Relaxed surfaces of Ba3ZnTa2O9 (P-3m1)

Miller indices refer to the conventional cell with roughly a = 5.8 Å, c = 7.1 Å. A slab's termination, or an adsorbate's site, needn't be the most stable one. Unless it was free, the lattice is the bulk crystal's, which may come from another functional.

A (0001) slab (12 Ba, 36 O, 8 Ta and 4 Zn atoms), relaxed in r2SCAN:
60
Lattice="5.7846 0 0 0 10.0192 0 0 0 30.0288" pbc="T T F"
Zn 0 0.014 8.575
O 1.527 0.9 9.028
O 4.258 0.9 9.028
Ba 0 3.515 9.032
Ba 2.892 8.146 9.129
O 0 8.271 9.067
O 2.892 3.31 9.239
O 1.398 5.88 9.244
O 4.386 5.88 9.244
Ta 2.892 1.723 10.138
Ta 0 6.65 10.176
O 1.422 2.464 11.415
O 4.363 2.464 11.415
Ba 2.892 5.006 11.385
O 2.892 9.986 11.426
O 0 5.001 11.456
O 1.45 7.571 11.466
O 4.335 7.571 11.466
Ba 0 10.017 11.674
Ta 0 3.338 12.687
Ta 2.892 8.359 12.696
O 1.402 4.127 13.731
O 4.383 4.127 13.731
O 2.892 6.738 13.75
O 0 1.732 13.768
O 1.501 9.175 13.79
O 4.283 9.175 13.79
Ba 2.892 1.675 13.865
Ba 0 6.677 13.866
Zn 2.892 5.02 14.95
Zn 0 10.008 15.078
Ba 0 3.335 16.163
O 1.391 5.853 16.238
O 4.394 5.853 16.238
Ba 2.892 8.352 16.163
O 1.49 0.882 16.298
O 4.294 0.882 16.298
O 2.892 3.278 16.261
O 0 8.291 16.279
Ta 2.892 1.672 17.342
Ta 0 6.669 17.333
Ba 2.892 5.011 18.355
Ba 0 0.004 18.644
O 2.892 0.009 18.573
O 1.471 2.545 18.614
O 4.314 2.545 18.614
O 0 5.043 18.603
O 1.443 7.458 18.562
O 4.342 7.458 18.562
Ta 0 3.287 19.89
Ta 2.892 8.378 19.852
O 0 1.699 20.79
O 1.494 9.149 20.785
O 4.291 9.149 20.785
Ba 0 6.883 20.899
Ba 2.892 1.494 20.997
O 1.365 4.11 21.001
O 4.419 4.11 21.001
O 2.892 6.758 20.961
Zn 2.892 4.996 21.454

A (0001) slab (6 Ba, 18 O, 4 Ta and 2 Zn atoms), relaxed in r2SCAN with the first 10 atoms held:
30
Lattice="5.7846 0 0 -2.8923 5.0096 0 0 0 28.8787" pbc="T T F"
Ta 0 3.34 12.706
O 0 1.727 13.759
O -1.396 4.146 13.759
O 1.396 4.146 13.759
Ba 2.892 1.67 13.864
Zn 0 0 15.014
Ba 0 3.34 16.164
O 1.496 0.864 16.27
O 4.289 0.864 16.27
O 2.892 3.282 16.27
Zn 0 0 8.288
O 1.486 0.858 9.12
O 4.299 0.858 9.12
Ba 0 3.34 9.103
O 2.892 3.294 9.12
Ta 2.892 1.67 10.176
O -1.44 2.509 11.368
O 1.44 2.509 11.368
O 0 5.002 11.368
Ba 0 0 11.612
Ta 2.892 1.67 17.418
O 2.892 0.018 18.542
O 1.462 2.496 18.542
O 4.323 2.496 18.542
Ba 0 0 18.709
Ta 0 3.34 19.931
O 0 1.716 20.832
O -1.406 4.152 20.832
O 1.406 4.152 20.832
Ba 2.892 1.67 21.088

A (10-12) slab (12 Ba, 36 O, 8 Ta and 4 Zn atoms), relaxed in r2SCAN:
60
Lattice="5.7846 0 0 0 12.2881 0 0 0 27.4015" pbc="T T F"
O 2.941 10.451 7.496
Ba 0.049 5.482 8.48
O 2.942 5.696 8.517
Ta 2.94 11.914 8.58
O 1.417 0.67 8.803
O 4.466 0.665 8.807
O 0.043 7.963 9.343
Ba 2.944 8.349 9.257
Zn 0.049 2.029 9.5
O 1.488 3.555 9.809
O 4.393 3.552 9.808
Ta 2.941 4.781 10.152
O 2.938 11.012 10.223
Ba 0.048 10.986 10.428
O 1.501 6.125 10.857
O 4.384 6.121 10.86
Ba 2.942 1.472 11.313
Ta 0.049 7.584 11.255
O 0.051 1.387 11.404
O 1.454 8.87 11.635
O 4.429 8.871 11.637
O 2.941 4.06 12.245
Ba 0.049 4.171 12.246
Zn 2.94 10.23 12.337
O 1.441 11.689 12.761
O 4.441 11.692 12.76
O 0.05 6.915 13.142
Ta 0.049 0.658 13.219
Ba 2.941 6.906 13.192
O 1.496 2.076 13.701
O 4.388 2.078 13.7
Ta 2.942 3.495 14.182
Ba 0.049 9.536 14.21
O 2.942 9.526 14.26
O 1.549 4.75 14.642
O 4.333 4.752 14.64
Zn 0.048 6.212 15.065
O 0.048 0.094 15.156
Ba 2.942 12.271 15.155
O 1.537 7.571 15.765
O 4.346 7.571 15.767
O 2.943 2.766 15.997
Ba 0.049 2.681 16.088
Ta 2.941 8.858 16.146
O 1.492 10.32 16.542
O 4.394 10.317 16.545
Ba 2.941 5.456 16.973
O 0.046 5.429 17.179
Ta 0.049 11.66 17.25
O 1.501 0.601 17.593
O 4.38 0.599 17.593
Zn 2.941 2.125 17.902
Ba 0.051 8.093 18.144
O 2.935 8.479 18.059
O 1.574 3.488 18.595
O 4.309 3.483 18.598
Ta 0.048 4.527 18.821
O 0.049 10.745 18.884
Ba 2.941 10.96 18.922
O 0.049 5.991 19.905

A (10-10) slab (18 Ba, 54 O, 12 Ta and 6 Zn atoms), relaxed in r2SCAN with the first 36 atoms held:
90
Lattice="7.1144 0 0 0 11.5691 0 0 0 30.8287" pbc="T T F"
O 0 0 12.91
Ba 0 2.892 12.91
Zn 3.557 2.892 12.91
O 0 5.785 12.91
Ba 0 8.677 12.91
Zn 3.557 8.677 12.91
O 2.302 1.396 13.773
O 2.302 4.388 13.773
O 2.302 7.181 13.773
O 2.302 10.173 13.773
Ta 1.248 0 14.579
Ba 4.707 0 14.579
O 4.813 2.892 14.637
Ta 1.248 5.785 14.579
Ba 4.707 5.785 14.579
O 4.813 8.677 14.637
O 0 1.446 15.414
O 0 4.338 15.414
O 0 7.231 15.414
O 0 10.123 15.414
O 2.302 0 16.192
Ba 2.407 2.892 16.249
Ta 5.866 2.892 16.249
O 2.302 5.785 16.192
Ba 2.407 8.677 16.249
Ta 5.866 8.677 16.249
O 4.813 1.496 17.056
O 4.813 4.289 17.056
O 4.813 7.28 17.056
O 4.813 10.073 17.056
Ba 0 0 17.919
Zn 3.557 0 17.919
O 0 2.892 17.919
Ba 0 5.785 17.919
Zn 3.557 5.785 17.919
O 0 8.677 17.919
Ba 0.027 5.924 7.925
O 0.195 3.366 8.061
O 6.865 8.488 8.191
Zn 3.129 0.089 8.467
O 2.489 1.815 8.579
O 2.334 10.02 8.664
O 2.131 7.185 8.845
Ta 1.147 8.688 9.436
O 5.009 5.703 9.538
Ba 4.604 8.558 9.505
O 4.724 0 9.601
Ta 1.081 2.741 9.566
Ba 4.736 2.93 9.64
O 0.025 1.433 10.379
O 0.168 4.359 10.477
O 0.012 7.236 10.545
O 7.096 10.155 10.498
O 2.433 3.081 10.955
Ta 5.918 5.8 11.226
O 2.285 8.747 11.18
Ta 5.829 11.476 11.187
Ba 2.407 5.881 11.256
Ba 2.34 11.423 11.391
O 4.837 1.398 12.004
O 4.866 4.352 12.019
O 4.778 7.154 12.01
O 4.777 10.17 12.052
O 2.247 1.458 18.808
O 2.338 4.261 18.82
O 2.338 7.279 18.778
O 2.276 10.075 18.823
Ba 4.774 8.531 19.437
Ta 1.196 2.908 19.603
Ba 4.707 2.99 19.572
Ta 1.285 8.584 19.641
O 4.83 5.855 19.65
O 4.681 0.187 19.872
O 7.102 4.343 20.284
O 0.019 7.263 20.331
O 6.945 1.467 20.351
O 7.089 10.11 20.449
Ba 2.378 0.037 21.189
O 2.391 8.679 21.227
O 2.105 2.808 21.291
Ba 2.511 5.666 21.324
Ta 6.032 11.418 21.262
Ta 5.967 5.796 21.393
O 4.983 4.292 21.984
O 4.78 7.128 22.165
O 4.625 10.493 22.249
Zn 3.986 8.766 22.362
O 0.25 5.595 22.637
O 6.919 0.473 22.766
Ba 7.088 3.031 22.904

A (10-13) slab (15 Ba, 45 O, 10 Ta and 5 Zn atoms), relaxed in r2SCAN with the first 28 atoms held:
75
Lattice="5.7846 0 0 2.8923 16.6276 0 0 0 27.296" pbc="T T F"
O 1.496 3.248 11.811
O 4.289 3.248 11.811
Ta 5.785 11.591 11.805
Ba 5.785 8.077 12.187
O 2.892 8.07 12.307
Zn 5.785 4.566 12.576
O 4.338 12.88 12.576
O 7.231 12.88 12.576
O 2.892 1.062 12.846
Ba 5.785 1.055 12.966
O 1.496 5.884 13.342
O 4.289 5.884 13.342
Ta 2.892 14.169 13.347
Ba 2.892 10.616 13.648
O 5.785 10.616 13.648
Ta 2.892 7.063 13.949
O 4.289 15.348 13.954
O 7.28 15.348 13.954
Ba 2.892 3.549 14.33
O 5.785 3.542 14.45
Zn 2.892 0.038 14.72
O 4.338 8.352 14.72
O 7.231 8.352 14.72
O 2.892 13.162 14.989
Ba 5.785 13.155 15.109
O 1.396 1.356 15.485
O 4.388 1.356 15.485
Ta 5.785 9.641 15.491
O 5.784 5.56 7.913
Ba 2.892 0.303 8.022
O 5.785 0.731 8.084
O 4.292 15.047 9.078
O 7.276 15.048 9.078
Ta 5.785 6.806 9.231
Ba 5.785 3.107 9.284
O 2.892 2.928 9.376
O 1.527 7.783 9.649
O 4.258 7.784 9.649
Ta 2.892 16.181 9.561
Ba 2.892 12.766 9.975
O 5.784 12.589 10.262
O 1.443 0.786 10.492
O 4.342 0.787 10.492
Zn 2.892 9.086 10.567
O 5.784 5.632 10.716
Ba 2.892 5.453 10.763
Ta 2.892 2.04 11.123
O 4.339 10.373 11.3
O 7.231 10.374 11.3
Ba 5.785 15.103 11.384
O 2.892 15.082 11.559
Ba 5.785 5.977 15.576
O 2.892 6.182 15.887
Ta 5.785 2.498 16.101
O 4.347 10.745 16.148
O 7.222 10.746 16.148
Ba 2.892 15.636 16.361
O 5.784 15.61 16.644
Zn 2.892 12.189 16.719
O 1.436 3.906 16.846
O 4.349 3.907 16.846
O 5.785 8.546 17.146
Ba 2.892 8.619 17.123
Ta 2.892 4.986 17.715
O 4.262 13.43 17.684
O 7.307 13.431 17.684
O 5.784 1.761 17.942
Ba 2.892 1.372 17.988
Ta 5.784 14.413 18.1
Zn 5.784 7.206 18.405
O 1.519 6.169 18.489
O 4.265 6.169 18.489
O 2.892 3.778 19.168
Ba 5.784 3.937 19.275
O 5.784 15.658 19.429
